Relaxed point defects in Zn2CdMgTe4 (I-4)

Each is one defect in a periodic cell, named by the atoms that it adds and removes. Nearby atoms may have rearranged, and its site needn't be the most stable one. Unless it was free, the lattice is the bulk crystal's, which may come from another functional.

One Zn vacancy (Cd8Mg8Te32Zn15), relaxed in r2SCAN+rVV10:
63
Lattice="-12.6162 0 0 0 -12.6162 0 18.9243 18.9243 12.4338" pbc="T T T"
Zn -6.308 -6.308 0
Zn 0 -6.308 0.001
Zn -6.308 0 -0.001
Cd -9.535 -9.539 0.065
Cd -3.081 -3.078 0.065
Te -1.307 -1.457 1.497
Te 1.307 1.457 1.497
Te -7.756 -7.887 1.559
Te -1.436 -7.888 1.563
Te -4.86 -4.73 1.559
Te 1.436 -4.729 1.563
Te -7.773 -1.556 1.562
Te -4.843 1.556 1.562
Mg -3.153 -6.32 3.09
Mg 3.153 -6.297 3.09
Zn -6.319 -3.14 3.096
Zn -0.054 -3.11 3.072
Mg -3.091 -0.039 3.06
Mg 3.091 0.039 3.06
Zn -6.297 3.14 3.096
Zn 0.054 3.11 3.072
Te -1.599 -4.596 4.64
Te 4.717 -4.592 4.647
Te -4.707 -1.704 4.632
Te 1.594 -1.724 4.643
Te -1.594 1.724 4.643
Te 4.707 1.704 4.632
Te -4.717 4.592 4.647
Te 1.599 4.596 4.64
Zn -3.162 -3.155 6.21
Cd 0 0 6.2
Cd 6.308 0 6.217
Zn 9.463 3.146 6.224
Zn 3.162 3.155 6.21
Cd 0 6.308 6.217
Cd 6.308 6.308 6.234
Zn 3.153 9.47 6.224
Te 1.717 1.591 7.787
Te 8.012 1.601 7.801
Te 4.584 4.714 7.791
Te 10.905 4.709 7.794
Te 1.712 7.908 7.794
Te 8.032 7.902 7.791
Te 4.604 11.015 7.801
Te 10.9 11.025 7.787
Mg 12.628 3.155 9.344
Mg 12.605 9.461 9.344
Zn 3.169 12.627 9.337
Zn 9.448 12.605 9.337
Mg 6.348 3.217 9.374
Zn 9.418 6.254 9.362
Zn 3.198 6.362 9.362
Mg 6.269 9.399 9.374
Te 14.196 4.873 10.87
Te 7.765 5.001 10.937
Te 4.851 7.615 10.937
Te 11.037 7.744 10.87
Te 7.864 11.151 10.872
Te 14.195 11.168 10.875
Te 4.753 14.082 10.872
Te 11.038 14.064 10.875
Cd 15.847 9.39 12.369
Cd 9.386 15.843 12.369
